Relaxed surfaces of BaCa2RhO5 (Immm)

Miller indices refer to the conventional cell with roughly a = 3.8 Å, b = 5.9 Å, c = 11.4 Å. A slab's termination, or an adsorbate's site, needn't be the most stable one. Unless it was free, the lattice is the bulk crystal's, which may come from another functional.

A (011) slab (8 Ba, 16 Ca, 40 O and 8 Rh atoms), relaxed in r2SCAN with the first 20 atoms held:
72
Lattice="8.504 0 0 1.5473 11.2653 0 0 0 26.1461" pbc="T T F"
Ca 7.12 1.237 11.596
Ca 1.116 4.061 11.589
Ca 3.641 6.869 11.596
Ca 6.142 9.694 11.589
O 4.803 0.777 12.398
O 7.314 3.587 12.399
O 1.325 6.41 12.398
O 3.835 9.22 12.399
Ba 2.005 0.74 13.073
Ba 4.518 3.556 13.073
Ba 7.031 6.373 13.073
Ba 9.544 9.189 13.073
O 7.712 0.703 13.748
O 1.723 3.525 13.747
O 4.234 6.336 13.748
O 6.748 9.158 13.747
Ca 5.395 0.243 14.55
Ca 1.917 5.876 14.55
Ca 7.92 3.052 14.557
Ca 4.442 8.684 14.557
Ba 8.722 4.871 8.092
Ba 5.244 10.504 8.092
O 3.463 1.728 8.608
O 6.236 4.773 8.62
O 8.489 7.36 8.608
O 2.757 10.405 8.62
Ca 3.958 4.049 9.403
Ca 8.984 9.682 9.403
Ca 1.35 1.3 9.549
Ca 6.376 6.932 9.549
O 8.341 2.899 9.927
O 2.124 5.42 9.865
O 4.863 8.531 9.927
O 7.15 11.052 9.865
O 5.574 2.605 10.353
O 2.096 8.237 10.353
Rh 4.263 1.273 10.46
Rh 6.743 4.066 10.469
Rh 9.289 6.906 10.46
Rh 3.264 9.698 10.469
O 7.924 5.569 10.661
O 4.446 11.202 10.661
O 5.213 5.333 11.026
O 1.735 10.965 11.026
O 2.863 2.623 11.062
O 7.889 8.256 11.062
O 3.66 1.684 15.079
O 6.335 4.585 15.117
O 8.686 7.316 15.079
O 2.857 10.218 15.117
O 3.61 4.37 15.501
O 8.636 10.003 15.501
Rh 8.277 0.214 15.673
Rh 2.269 3.034 15.68
Rh 4.798 5.847 15.673
Rh 7.294 8.666 15.68
O 0.953 1.684 15.771
O 5.978 7.317 15.771
O 6.682 1.4 16.219
O 3.204 7.032 16.219
O 0.916 4.502 16.273
O 5.942 10.135 16.273
Ca 5.176 2.992 16.601
Ca 1.698 8.625 16.601
Ca 2.555 0.26 16.737
Ca 7.58 5.893 16.737
O 3.065 2.563 17.546
O 5.305 5.164 17.514
O 8.091 8.196 17.546
O 1.827 10.797 17.514
Ba 2.81 5.049 18.055
Ba 7.836 10.681 18.055

A (101) slab (8 Ba, 16 Ca, 40 O and 8 Rh atoms), relaxed in r2SCAN with the first 30 atoms held:
72
Lattice="6.62 0 0 1.5003 10.4578 0 0 0 29.3477" pbc="T T F"
Ca 4.159 2.036 12.241
Ca 1.599 7.265 12.241
O 6.294 1.36 12.787
O 4.934 4.137 12.787
O 3.734 6.588 12.787
O 2.374 9.366 12.787
Rh 1.569 0.768 13.283
Rh 5.629 5.997 13.283
O 3.471 0.18 13.755
O 2.271 2.631 13.755
O 0.911 5.409 13.755
O 6.331 7.86 13.755
Ca 3.036 4.727 14.289
Ca 7.096 9.956 14.289
O 1.036 0.507 15.058
Ba 6.376 3.122 15.058
O 5.096 5.736 15.058
Ba 3.816 8.351 15.058
Ca 3.097 1.516 15.828
Ca 7.157 6.745 15.828
O 5.222 0.835 16.362
O 3.862 3.612 16.362
O 2.662 6.064 16.362
O 1.302 8.841 16.362
Rh 0.504 0.247 16.834
Rh 4.564 5.476 16.834
O 1.199 2.106 17.33
O 6.459 4.884 17.33
O 5.259 7.335 17.33
O 3.899 10.113 17.33
O 3.406 1.613 7.824
O 7.466 6.841 7.824
Ba 1.77 4.126 8.15
Ba 5.83 9.355 8.15
Ca 5.224 2.563 8.911
Ca 2.664 7.792 8.911
O 0.796 1.943 9.236
O 6.092 4.608 9.231
O 4.856 7.172 9.236
O 3.532 9.837 9.232
Rh 2.678 1.312 9.57
Rh 6.738 6.541 9.57
O 3.356 3.211 10.11
O 7.416 8.44 10.11
O 4.569 0.705 10.154
O 2.009 5.934 10.154
Ca 0.142 0.056 10.707
Ca 4.202 5.285 10.707
O 2.14 1.049 11.47
O 6.2 6.278 11.47
Ba 0.857 3.66 11.591
Ba 4.917 8.889 11.591
Ca 1.953 4.214 17.831
Ca 6.013 9.443 17.831
O 6.398 0.082 18.567
O 3.838 5.311 18.567
Ba 5.18 2.498 18.678
Ba 2.62 7.727 18.678
Ca 2.01 0.908 19.44
Ca 6.07 6.137 19.44
O 4.099 0.167 20.067
O 2.791 3.112 20.147
O 1.539 5.396 20.067
O 6.851 8.34 20.147
Rh 3.505 4.891 20.527
Rh 7.565 10.12 20.527
O 5.391 4.264 20.688
O 2.831 9.493 20.688
O 6.673 1.424 20.9
O 4.113 6.653 20.9
Ca 0.751 3.602 21.242
Ca 4.811 8.831 21.242

A (121) slab (8 Ba, 16 Ca, 40 O and 8 Rh atoms, net moment 4 μB), relaxed in r2SCAN with the first 36 atoms held:
72
Lattice="6.62 0 0 1.9082 8.2872 0 0 0 33.2104" pbc="T T F"
Ca 2.251 2.672 12.417
O 2.642 0.215 12.521
O 6.982 4.28 12.666
O 6.824 1.509 12.899
Ba 4.468 5.653 12.899
O 1.954 7.026 13.132
O 4.386 2.803 13.277
Ca 4.777 0.346 13.381
Rh 6.281 2.933 14.037
Ca 7.808 5.508 14.673
O 1.563 3.044 14.783
O 5.91 7.103 14.92
Ba 1.484 0.192 15.157
O 5.748 4.335 15.157
O 5.586 1.568 15.394
O 3.313 5.626 15.531
Ca 3.688 3.163 15.641
Rh 5.215 5.738 16.277
Ca 4.811 0.037 16.933
O 7.11 5.868 17.037
O 2.922 1.645 17.182
Ba 7.028 3.018 17.415
O 4.672 7.162 17.415
O 4.514 4.391 17.648
O 0.326 0.168 17.793
Ca 2.625 5.999 17.897
Rh 2.221 0.298 18.554
Ca 3.748 2.874 19.19
O 4.123 0.41 19.3
O 1.85 4.468 19.437
O 1.688 1.701 19.674
Ba 5.952 5.845 19.674
O 3.434 7.221 19.91
O 5.873 2.992 20.047
Ca 6.248 0.528 20.158
Rh 1.155 3.104 20.794
Ca 6.362 4.866 7.972
O 4.108 4.301 8.083
O 6.97 2.844 8.181
Ba 6.427 0.368 8.341
O 4.131 7.05 8.297
O 1.749 5.652 8.744
Ca 2.473 2.821 8.812
O 4.143 1.34 8.908
Rh 3.633 5.599 9.308
O 5.572 5.553 10.074
Ca 5.231 8.084 10.186
O 1.39 1.331 10.423
Ba 5.529 2.797 10.581
O 3.037 4.188 10.704
O 3.222 6.841 10.806
O 7.389 8.176 11.049
Ca 7.732 5.791 11.051
Rh 0.746 0.047 11.773
Ca 2.622 5.682 21.459
O 3.028 3.254 21.608
Ba 2.994 0.368 21.749
O 7.128 4.59 21.827
O 7.442 7.371 21.796
O 0.497 1.761 22.226
Ca 5.162 3.38 22.393
O 4.793 6.009 22.377
Rh 6.705 5.966 23.183
Ca 6.371 0.059 23.649
O 2.086 5.851 23.818
O 4.607 1.707 23.939
Ba 1.489 3.319 24.166
O 5.894 4.48 24.329
Ca 4.193 6.044 24.529
O 1.727 0.186 24.797
Rh 3.563 0.466 24.818
O 6.41 7.149 24.755

A (011) slab (12 Ba, 24 Ca, 60 O and 12 Rh atoms), relaxed in r2SCAN with the first 48 atoms held:
108
Lattice="8.504 0 0 1.5473 11.2653 0 0 0 31.3192" pbc="T T F"
O 4.803 0.777 12.398
O 7.314 3.587 12.399
O 1.325 6.41 12.398
O 3.835 9.22 12.399
Ba 2.005 0.74 13.073
Ba 4.518 3.556 13.073
Ba 7.031 6.373 13.073
Ba 9.544 9.189 13.073
O 7.712 0.703 13.748
O 1.723 3.525 13.747
O 4.234 6.336 13.748
O 6.748 9.158 13.747
Ca 5.395 0.243 14.55
Ca 1.917 5.876 14.55
Ca 7.92 3.052 14.557
Ca 4.442 8.684 14.557
O 3.744 1.721 15.146
O 6.255 4.532 15.147
O 8.77 7.354 15.146
O 2.777 10.165 15.147
Rh 8.248 0.209 15.66
O 1.009 1.629 15.66
Rh 2.274 3.049 15.659
O 3.522 4.445 15.66
Rh 4.769 5.842 15.66
O 6.035 7.262 15.66
Rh 7.3 8.682 15.659
O 8.547 10.078 15.66
O 6.777 1.537 16.174
O 0.789 4.359 16.172
O 3.299 7.169 16.174
O 5.814 9.991 16.172
Ca 2.602 0.207 16.762
Ca 5.127 3.015 16.769
Ca 7.627 5.839 16.762
Ca 1.649 8.648 16.769
O 2.81 2.555 17.571
O 5.321 5.366 17.572
O 7.836 8.188 17.571
O 1.843 10.998 17.572
Ba 8.517 2.518 18.246
Ba 2.525 5.334 18.246
Ba 5.038 8.151 18.246
Ba 7.551 10.967 18.246
O 5.719 2.481 18.921
O 8.234 5.303 18.92
O 2.241 8.114 18.921
O 4.755 10.936 18.92
Ba 8.7 4.894 8.09
Ba 5.221 10.527 8.09
O 3.443 1.756 8.615
O 6.213 4.801 8.627
O 8.468 7.388 8.615
O 2.735 10.434 8.627
Ca 3.937 4.078 9.409
Ca 8.963 9.71 9.409
Ca 1.325 1.33 9.565
Ca 6.35 6.963 9.565
O 8.321 2.937 9.913
O 2.109 5.451 9.859
O 4.842 8.57 9.913
O 7.135 11.083 9.859
O 5.548 2.636 10.359
O 2.07 8.269 10.359
Rh 4.24 1.297 10.456
Rh 6.726 4.09 10.47
Rh 9.266 6.93 10.456
Rh 3.248 9.722 10.47
O 7.906 5.59 10.66
O 4.428 11.223 10.66
O 5.195 5.359 11.035
O 1.717 10.992 11.035
O 2.839 2.642 11.065
O 7.865 8.275 11.065
Ca 7.056 1.25 11.587
Ca 1.1 4.11 11.606
Ca 3.577 6.883 11.587
Ca 6.126 9.743 11.606
Ca 3.43 1.964 19.712
Ca 5.98 4.826 19.733
Ca 8.456 7.597 19.712
Ca 2.502 10.459 19.733
O 7.84 0.714 20.286
O 1.692 3.433 20.254
O 4.361 6.347 20.286
O 6.718 9.066 20.254
O 5.13 0.484 20.661
O 1.651 6.116 20.66
Rh 6.309 1.984 20.85
Rh 8.794 4.778 20.862
Rh 2.83 7.617 20.85
Rh 5.316 10.41 20.862
O 7.486 3.438 20.958
O 4.008 9.071 20.958
O 4.714 3.136 21.407
O 1.236 8.769 21.407
O 2.421 0.624 21.46
O 7.447 6.257 21.46
Ca 3.207 4.743 21.755
Ca 8.232 10.375 21.755
Ca 0.594 1.998 21.91
Ca 5.62 7.631 21.91
O 6.822 1.275 22.693
O 1.088 4.318 22.704
O 3.343 6.907 22.693
O 6.114 9.95 22.704
Ba 4.334 1.178 23.229
Ba 9.359 6.81 23.229

A (011) slab (8 Ba, 16 Ca, 40 O and 8 Rh atoms), relaxed in r2SCAN with the first 24 atoms held:
72
Lattice="8.504 0 0 1.5473 11.2653 0 0 0 25.4719" pbc="T T F"
O 4.774 0.802 10.999
O 7.285 3.613 11.001
O 1.296 6.435 10.999
O 3.807 9.246 11.001
Ca 3.109 2.283 11.589
Ca 5.634 5.091 11.596
Ca 8.135 7.916 11.589
Ca 2.156 10.724 11.596
O 0.803 1.809 12.399
O 3.317 4.631 12.398
O 5.828 7.442 12.399
O 8.343 10.264 12.398
Ba 6.511 1.778 13.073
Ba 9.024 4.594 13.073
Ba 3.033 7.411 13.073
Ba 5.546 10.227 13.073
O 3.715 1.747 13.747
O 6.226 4.558 13.748
O 8.741 7.38 13.747
O 2.748 10.19 13.748
Ca 3.91 4.098 14.55
Ca 8.935 9.73 14.55
Ca 1.409 1.273 14.557
Ca 6.435 6.906 14.557
Ba 8.277 0.202 8.083
Ba 2.282 3.023 8.09
Ba 4.798 5.835 8.083
Ba 7.308 8.656 8.089
O 5.674 -0.001 8.466
O 8.184 2.812 8.467
O 2.196 5.632 8.466
O 4.705 8.445 8.467
Ca 5.969 2.26 9.553
Ca 8.481 5.08 9.553
Ca 2.491 7.892 9.553
Ca 5.003 10.713 9.553
O 1.774 0.953 9.731
O 4.28 3.762 9.728
O 6.799 6.586 9.731
O 9.306 9.394 9.728
O 7.624 0.785 10.312
O 1.614 3.618 10.321
O 4.146 6.417 10.312
O 6.64 9.251 10.321
Rh 8.76 2.298 10.484
Rh 2.771 5.119 10.483
Rh 5.281 7.931 10.484
Rh 7.797 10.751 10.483
O 8.216 2.781 15.077
O 2.227 5.606 15.077
O 4.738 8.414 15.077
O 7.253 11.238 15.077
O 5.574 2.614 15.437
O 8.098 5.42 15.44
O 2.096 8.247 15.437
O 4.62 11.053 15.44
Rh 4.183 1.328 15.72
Rh 6.695 4.141 15.721
Rh 9.209 6.96 15.72
Rh 3.217 9.774 15.721
O 2.734 2.619 16.043
O 5.248 5.434 16.043
O 7.76 8.252 16.043
O 1.77 11.067 16.043
Ca 7.088 1.265 16.616
Ca 1.093 4.082 16.621
Ca 3.609 6.897 16.616
Ca 6.119 9.714 16.62
O 4.808 0.77 17.358
O 7.321 3.584 17.358
O 1.329 6.403 17.358
O 3.842 9.217 17.358

A (013) slab (16 Ba, 32 Ca, 80 O and 16 Rh atoms), relaxed in r2SCAN with the first 52 atoms held:
144
Lattice="10.5648 0 0 -2.6968 14.8547 0 0 0 28.4336" pbc="T T F"
O 4.673 0.851 12.141
O 4.001 4.559 12.139
O 3.324 8.279 12.141
O 2.652 11.987 12.139
Ca 2.483 0.449 12.738
O 0.547 2.02 12.737
Ca 1.817 4.167 12.725
O -0.124 5.729 12.735
Ca 1.135 7.877 12.738
O -0.801 9.447 12.737
Ca 0.469 11.594 12.725
O -1.472 13.156 12.735
Ba 8.685 3.495 13.178
Ba 8.01 7.208 13.178
Ba 7.336 10.922 13.178
Ba 6.662 14.636 13.178
O 6.929 1.261 13.621
Ca 4.987 2.822 13.632
O 6.257 4.969 13.619
Ca 4.322 6.54 13.618
O 5.58 8.688 13.621
Ca 3.639 10.249 13.632
O 4.909 12.396 13.619
Ca 2.973 13.967 13.618
O 2.804 2.43 14.218
O 2.132 6.138 14.216
O 1.455 9.857 14.218
O 0.783 13.565 14.216
O 1.2 0.218 14.757
Rh 0.86 2.089 14.758
O 0.526 3.931 14.757
Rh 0.192 5.774 14.756
O -0.148 7.645 14.757
Rh -0.489 9.516 14.758
O -0.822 11.359 14.757
Rh -1.156 13.201 14.756
O 9.485 1.725 15.299
O 8.813 5.433 15.297
O 8.137 9.152 15.299
O 7.465 12.86 15.297
Ca 7.295 1.323 15.896
O 5.36 2.894 15.895
Ca 6.63 5.041 15.882
O 4.688 6.602 15.893
Ca 5.947 8.75 15.896
O 4.011 10.321 15.895
Ca 5.281 12.468 15.882
O 3.34 14.03 15.893
Ba 3.606 0.655 16.336
Ba 2.932 4.368 16.336
Ba 2.258 8.082 16.336
Ba 1.584 11.796 16.336
O 2.899 4.358 8.14
O 1.551 11.786 8.14
O 1.413 2.133 8.219
O 0.751 5.938 8.23
O 0.065 9.56 8.219
O -0.597 13.365 8.231
Rh 1.492 0.271 8.556
Rh 1.128 4.032 8.579
Rh 0.143 7.698 8.556
Rh -0.22 11.46 8.579
O 9.781 3.695 9.142
O 8.432 11.122 9.142
O 9.005 7.389 9.313
O 7.656 14.817 9.313
O 6.281 1.128 9.566
Ca 7.611 3.305 9.613
O 5.676 4.877 9.595
Ca 6.836 7.001 9.649
O 4.932 8.555 9.566
Ca 6.262 10.732 9.613
O 4.327 12.304 9.595
Ca 5.487 14.429 9.65
Ba 4.024 2.691 9.878
Ba 3.343 6.315 9.909
Ba 2.675 10.118 9.878
Ba 1.994 13.742 9.909
O 2.249 0.419 10.343
O 0.9 7.847 10.343
Ca 0.12 1.988 10.477
O 1.481 4.104 10.484
Ca -0.531 5.608 10.473
Ca -1.229 9.416 10.477
O 0.132 11.531 10.484
Ca -1.879 13.035 10.473
O 8.531 1.579 11.061
O 7.89 5.237 11.09
O 7.183 9.007 11.061
O 6.541 12.665 11.09
Rh 6.593 1.214 11.601
O 6.273 3.057 11.583
Rh 5.95 4.898 11.61
O 5.629 6.776 11.61
Rh 5.245 8.642 11.601
O 4.925 10.484 11.583
Rh 4.602 12.326 11.61
O 4.28 14.203 11.61
Ca 9.775 3.705 16.747
Ca 8.426 11.132 16.747
O 1.189 2.164 16.77
O 0.524 5.817 16.777
Ca -1.339 7.407 16.844
O -0.16 9.592 16.77
O -0.824 13.244 16.777
Ca -2.687 14.834 16.844
O 7.578 3.39 17.347
O 6.23 10.818 17.347
O 7.009 6.915 17.418
O 5.661 14.343 17.418
Rh 5.684 2.955 17.914
O 5.175 4.769 17.897
Rh 5.03 6.648 17.927
Rh 4.336 10.382 17.914
O 3.827 12.197 17.897
Rh 3.682 14.075 17.927
O 6.307 1.137 17.965
O 4.958 8.565 17.965
O 3.794 2.4 18.519
O 3.063 6.506 18.495
O 2.446 9.828 18.519
O 1.714 13.933 18.495
O -0.596 3.72 18.994
O -1.945 11.147 18.994
O 0.432 0.109 19.147
Ca 1.402 2.377 19.082
Ca 0.76 5.692 19.095
O -0.916 7.536 19.147
Ca 0.053 9.804 19.082
Ca -0.588 13.119 19.095
Ba 8.538 1.509 19.383
Ba 7.717 5.176 19.396
Ba 7.189 8.936 19.383
Ba 6.369 12.603 19.396
Ca 5.016 0.905 19.835
Ca 3.667 8.332 19.835
O 6.094 3.019 19.935
Ca 4.079 4.578 19.924
O 5.403 6.721 19.945
O 4.746 10.447 19.935
Ca 2.731 12.005 19.924
O 4.054 14.148 19.945
O 2.022 4.216 20.177
O 0.674 11.644 20.177
